Relaxed structures: LaOI on SiH

In the stack, the two sheets are strained by up to about 3% to share a cell.

The stack (H40I30La30O30Si40), relaxed in r2SCAN+rVV10:
170
Lattice="13.2237 0 0 6.6118 19.457 0 0 0 26.7877" pbc="T T F"
H 6.611 -0.001 6.999
H 13.22 0 6.999
H 3.302 1.946 6.997
H 9.916 1.946 7.001
H 6.61 3.891 6.997
H 13.221 3.892 7.001
H 3.302 5.837 6.999
H 9.917 5.836 6.999
H 6.609 7.784 6.997
H 13.222 7.782 7.001
H 9.916 9.73 6.996
H 16.527 9.728 7.001
H 6.61 11.674 7
H 13.222 11.675 6.999
H 9.916 13.621 6.999
H 16.527 13.62 7
H 6.609 15.564 6.999
H 13.222 15.567 6.999
H 9.916 17.509 6.999
H 16.527 17.512 7
Si 6.605 0 8.492
Si 13.217 -0.001 8.491
Si 3.3 1.945 8.489
Si 9.912 1.947 8.494
Si 6.604 3.891 8.488
Si 13.218 3.892 8.494
Si 3.3 5.835 8.491
Si 9.91 5.837 8.491
Si 6.606 7.782 8.488
Si 13.217 7.783 8.495
Si 9.911 9.728 8.487
Si 16.524 9.728 8.494
Si 6.607 11.674 8.493
Si 13.218 11.675 8.492
Si 9.912 13.621 8.491
Si 16.522 13.62 8.493
Si 6.605 15.563 8.492
Si 13.217 15.565 8.491
Si 9.912 17.51 8.491
Si 16.524 17.511 8.492
Si 8.822 0.001 9.222
Si 5.515 1.946 9.211
Si 12.13 1.945 9.223
Si 2.212 3.89 9.219
Si 8.819 3.893 9.219
Si 5.519 5.837 9.21
Si 12.126 5.838 9.222
Si 8.822 7.785 9.208
Si 15.434 7.782 9.222
Si 5.518 9.727 9.221
Si 12.126 9.731 9.217
Si 8.825 11.675 9.216
Si 15.434 11.674 9.221
Si 5.515 13.618 9.22
Si 12.128 13.622 9.217
Si 8.821 15.565 9.219
Si 15.434 15.567 9.22
Si 12.127 17.511 9.22
Si 18.741 17.51 9.218
Si 8.823 19.455 9.212
H 8.819 0.002 10.716
H 5.506 1.944 10.701
H 12.125 1.946 10.716
H 2.21 3.889 10.711
H 8.813 3.893 10.711
H 5.517 5.836 10.699
H 12.123 5.838 10.716
H 8.817 7.787 10.697
H 15.43 7.782 10.716
H 5.515 9.728 10.714
H 12.121 9.733 10.709
H 8.823 11.676 10.708
H 15.429 11.673 10.714
H 5.51 13.616 10.713
H 12.127 13.626 10.708
H 8.815 15.563 10.711
H 15.43 15.569 10.712
H 12.123 17.512 10.713
H 18.737 17.508 10.71
H 8.817 19.451 10.702
I 2.295 0.828 13.627
I 6.269 2.118 13.629
I 10.233 3.411 13.615
I 14.19 4.713 13.615
I 4.931 6.009 13.633
I 8.906 7.297 13.634
I 12.876 8.596 13.616
I 3.613 9.899 13.609
I 7.576 11.193 13.616
I 11.546 12.485 13.617
I 15.517 13.788 13.61
I 6.264 15.093 13.61
I 10.231 16.386 13.611
I 14.195 17.68 13.608
I 18.16 18.983 13.612
La 8.906 0.819 15.51
La 12.872 2.115 15.513
La 3.615 3.414 15.513
La 7.584 4.71 15.513
La 11.552 6.007 15.511
La 15.517 7.304 15.511
La 6.26 8.602 15.512
La 10.229 9.898 15.512
La 14.196 11.195 15.51
La 4.938 12.492 15.51
La 8.905 13.79 15.511
La 12.873 15.088 15.511
La 16.839 16.384 15.51
La 7.583 17.681 15.511
La 11.55 18.978 15.511
O 0.309 0.169 16.705
O 6.922 0.169 16.696
O 4.277 1.466 16.707
O 10.888 1.466 16.697
O 1.632 2.764 16.697
O 8.245 2.764 16.707
O 5.599 4.062 16.696
O 12.211 4.062 16.705
O 2.954 5.359 16.707
O 9.568 5.359 16.698
O 6.922 6.656 16.706
O 13.533 6.656 16.697
O 4.276 7.955 16.698
O 10.889 7.954 16.705
O 8.245 9.25 16.697
O 14.857 9.25 16.706
O 5.599 10.547 16.705
O 12.212 10.546 16.696
O 9.566 11.845 16.706
O 16.178 11.844 16.697
O 6.922 13.142 16.697
O 13.533 13.142 16.706
O 10.889 14.439 16.696
O 17.501 14.439 16.705
O 8.244 15.735 16.704
O 14.856 15.735 16.695
O 12.212 17.032 16.705
O 18.823 17.033 16.696
O 9.567 18.33 16.695
O 16.178 18.33 16.704
La 2.293 0.819 17.891
La 6.26 2.115 17.891
La 10.227 3.413 17.891
La 14.194 4.71 17.892
La 4.939 6.008 17.891
La 8.906 7.304 17.89
La 12.873 8.602 17.891
La 3.616 9.898 17.893
La 7.583 11.195 17.891
La 11.55 12.493 17.891
La 15.518 13.79 17.891
La 6.26 15.087 17.892
La 10.227 16.384 17.891
La 14.195 17.681 17.891
La 18.161 18.979 17.891
I 8.906 0.819 19.787
I 12.872 2.116 19.787
I 3.616 3.413 19.788
I 7.583 4.71 19.788
I 11.55 6.007 19.788
I 15.517 7.304 19.787
I 6.261 8.601 19.788
I 10.227 9.899 19.787
I 14.194 11.196 19.787
I 4.938 12.493 19.787
I 8.905 13.79 19.787
I 12.873 15.087 19.787
I 16.84 16.384 19.787
I 7.583 17.682 19.787
I 11.55 18.978 19.787
